Relaxed surfaces of Hf3AlN2 (P63/mmc)

Miller indices refer to the conventional cell with roughly a = 3.2 Å, c = 19.3 Å. A slab's termination, or an adsorbate's site, needn't be the most stable one. Unless it was free, the lattice is the bulk crystal's, which may come from another functional.

A (10-10) slab (8 Al, 24 Hf and 16 N atoms), relaxed in r2SCAN:
48
Lattice="3.1702 0 0 0 19.6389 0 0 0 28.7273" pbc="T T F"
Al 0 4.91 7.889
Hf 1.585 2.566 8.566
Hf 1.585 7.254 8.566
N 0 1.211 9.265
N 0 8.609 9.265
Hf 1.585 0.08 10.326
Al 1.585 4.91 10.324
Hf 1.585 9.739 10.326
N 0 11.139 11.136
N 0 18.319 11.136
Hf 0 2.654 11.163
Hf 0 7.165 11.163
N 1.585 1.279 12.073
N 1.585 8.541 12.073
Hf 1.585 12.37 12.082
Hf 1.585 17.089 12.082
Hf 0 0.027 13.042
Al 0 4.91 12.977
Hf 0 9.792 13.042
Al 0 14.729 12.992
N 1.585 11.146 13.847
N 1.585 18.313 13.847
Hf 1.585 2.631 13.877
Hf 1.585 7.189 13.877
Hf 0 12.45 14.85
Hf 0 17.008 14.85
N 0 1.326 14.88
N 0 8.493 14.88
Al 1.585 4.91 15.735
Hf 1.585 9.847 15.685
Hf 1.585 19.612 15.685
Al 1.585 14.729 15.75
Hf 0 2.55 16.645
Hf 0 7.269 16.645
N 0 11.098 16.654
N 0 18.36 16.654
N 1.585 1.32 17.591
N 1.585 8.499 17.591
Hf 1.585 12.474 17.565
Hf 1.585 16.984 17.565
Hf 0 9.9 18.402
Al 0 14.729 18.404
Hf 0 19.559 18.402
N 1.585 11.03 19.462
N 1.585 18.428 19.462
Hf 0 12.385 20.162
Hf 0 17.073 20.162
Al 1.585 14.729 20.838

A (10-11) slab (8 Al, 24 Hf and 16 N atoms), relaxed in r2SCAN with the first 24 atoms held:
48
Lattice="3.1702 0 0 1.5851 19.8299 0 0 0 28.734" pbc="T T F"
N 3.17 10.489 11.983
Hf 1.585 19.07 12.258
N 1.585 7.82 12.534
Al 3.17 4.102 12.938
N 3.17 17.672 12.987
Hf 1.585 11.705 13.077
Hf 1.585 1.727 13.53
Hf 3.17 8.965 13.618
Hf 1.585 16.202 13.706
N 3.17 0.258 14.249
Hf 1.585 6.224 14.159
Al 3.17 13.827 14.298
N 1.585 10.109 14.702
Hf 3.17 18.69 14.977
N 3.17 7.44 15.253
Al 1.585 3.722 15.657
N 1.585 17.292 15.706
Hf 3.17 11.325 15.796
Hf 3.17 1.347 16.249
Hf 1.585 8.585 16.337
Hf 3.17 15.822 16.425
Hf 3.17 5.844 16.878
Al 1.585 13.447 17.017
N 3.17 19.707 16.968
Al 3.17 4.816 7.891
Hf 1.585 2.402 8.227
N 3.17 0.964 8.718
Hf 1.585 7.038 8.879
Hf 3.17 19.521 9.607
N 3.17 8.289 9.759
N 1.585 18.013 10.203
Al 1.585 4.472 10.305
Hf 3.17 2.111 10.813
Hf 1.585 9.272 10.958
Hf 3.17 16.696 11.006
Hf 3.17 6.597 11.439
N 1.585 0.637 11.524
Al 1.585 14.26 11.662
N 3.17 9.702 17.42
Hf 1.585 18.245 17.615
N 1.585 6.964 17.995
Hf 1.585 10.942 18.539
N 3.17 16.989 18.509
Hf 3.17 8.234 18.977
Hf 1.585 15.551 19.019
Al 3.17 13.188 19.522
N 1.585 9.214 20.199
Hf 3.17 10.438 21.014

A (20-21) slab (16 Al, 48 Hf and 32 N atoms), relaxed in r2SCAN with the first 54 atoms held:
96
Lattice="3.1702 0 0 1.5851 39.3737 0 0 0 29.6768" pbc="T T F"
N 1.585 0.961 11.812
Hf 1.585 29.195 11.951
N 3.17 18.055 12.089
N 1.585 8.196 12.317
Al 1.585 34.093 12.293
Hf 3.17 21.969 12.363
Hf 1.585 12.109 12.591
Hf 1.585 38.991 12.635
Hf 3.17 26.498 12.679
Hf 1.585 16.639 12.908
Al 3.17 4.515 12.978
N 3.17 30.412 12.953
N 1.585 20.553 13.181
Hf 3.17 9.413 13.32
N 3.17 37.646 13.459
Hf 1.585 2.186 13.732
Al 3.17 14.31 13.662
N 1.585 27.787 13.687
Hf 1.585 6.716 14.049
Hf 3.17 19.208 14.005
Hf 1.585 31.701 13.96
N 1.585 10.629 14.322
Al 3.17 24.106 14.347
Hf 1.585 36.23 14.277
N 3.17 0.77 14.551
Hf 3.17 29.004 14.689
N 1.585 17.864 14.828
Al 3.17 33.902 15.032
N 3.17 8.005 15.056
Hf 1.585 21.777 15.102
Hf 3.17 11.918 15.33
Hf 1.585 26.307 15.418
Hf 3.17 38.799 15.374
Hf 3.17 16.448 15.646
Al 1.585 4.323 15.716
N 1.585 30.22 15.692
N 3.17 20.361 15.92
Hf 1.585 9.221 16.059
N 1.585 37.455 16.197
Al 1.585 14.119 16.401
N 3.17 27.596 16.426
Hf 3.17 1.995 16.471
Hf 1.585 19.017 16.743
Hf 3.17 31.509 16.699
Hf 3.17 6.524 16.788
Hf 3.17 36.039 17.016
N 3.17 10.438 17.061
Al 1.585 23.915 17.086
N 1.585 0.579 17.289
Hf 1.585 28.812 17.428
N 3.17 17.673 17.567
N 1.585 7.813 17.795
Hf 3.17 21.586 17.84
Al 1.585 33.71 17.77
Al 3.17 4.886 7.903
Hf 1.585 2.497 8.4
Hf 1.585 7.179 8.73
N 3.17 1.097 8.986
Al 3.17 24.475 9.276
N 3.17 8.487 9.52
Hf 1.585 22.087 9.768
Hf 3.17 39.261 9.961
Hf 1.585 26.77 10.094
Al 1.585 4.708 10.332
N 3.17 20.676 10.363
Hf 1.585 9.552 10.653
N 1.585 37.797 10.658
N 3.17 28.1 10.857
Hf 3.17 2.385 10.996
Hf 3.17 6.911 11.31
Hf 1.585 19.474 11.341
Hf 3.17 36.533 11.548
N 3.171 10.9 11.553
Al 1.585 24.296 11.696
Hf 1.585 38.539 18.035
Hf 1.585 11.742 18.066
Hf 3.17 26.199 18.141
Hf 1.585 16.26 18.385
N 3.17 30.018 18.429
Hf 3.17 9.118 18.732
N 1.586 20.243 18.701
N 3.17 37.349 19.013
Al 3.17 13.944 19.051
N 1.585 27.343 19.199
Hf 3.171 18.782 19.404
Hf 1.585 31.331 19.464
Hf 1.585 35.949 19.622
N 1.585 10.174 19.864
Hf 3.17 28.678 20.094
Al 3.17 33.635 20.291
N 1.585 17.571 20.378
Hf 3.17 11.488 20.651
Hf 3.17 16.165 20.977
N 1.585 29.733 21.248
Al 1.585 13.78 21.479
Hf 3.17 31.011 21.97

A (10-12) slab (8 Al, 24 Hf and 16 N atoms), relaxed in r2SCAN:
48
Lattice="3.1702 0 0 0 20.3921 0 0 0 27.879" pbc="T T F"
Hf 1.585 6.62 7.714
N 0 7.726 8.664
Al 1.585 3.784 8.86
Hf 0 1.402 9.04
N 1.585 20.307 9.35
Hf 1.585 8.535 9.999
Hf 0 5.854 10.139
Hf 0 18.935 10.061
N 1.585 17.368 10.466
N 0 9.637 11.138
Hf 0 15.967 11.086
Al 0 3.233 11.353
N 1.585 6.94 11.4
Al 1.585 13.48 11.438
Hf 1.585 0.828 11.56
N 0 19.635 12.046
Hf 1.585 10.666 12.275
Hf 0 7.908 12.646
Hf 1.585 18.17 12.67
Hf 1.585 5.187 12.83
N 0 16.667 13.113
N 1.585 9.035 13.752
Hf 1.585 15.163 13.759
Al 0 12.685 13.869
Al 1.585 2.532 14.01
Hf 0 0.054 14.12
N 0 6.183 14.127
N 1.585 18.943 14.766
Hf 0 10.03 15.049
Hf 1.585 7.309 15.233
Hf 0 17.439 15.209
Hf 0 4.552 15.604
N 1.585 15.974 15.833
Hf 0 14.389 16.319
Al 0 1.737 16.441
N 0 8.277 16.479
Al 1.585 11.984 16.526
N 1.585 5.58 16.741
Hf 1.585 19.642 16.793
N 0 18.241 17.413
Hf 1.585 9.363 17.74
Hf 1.585 16.674 17.818
Hf 0 6.682 17.88
N 0 15.302 18.529
Hf 1.585 13.816 18.839
Al 0 11.433 19.019
N 1.585 7.492 19.215
Hf 0 8.597 20.165
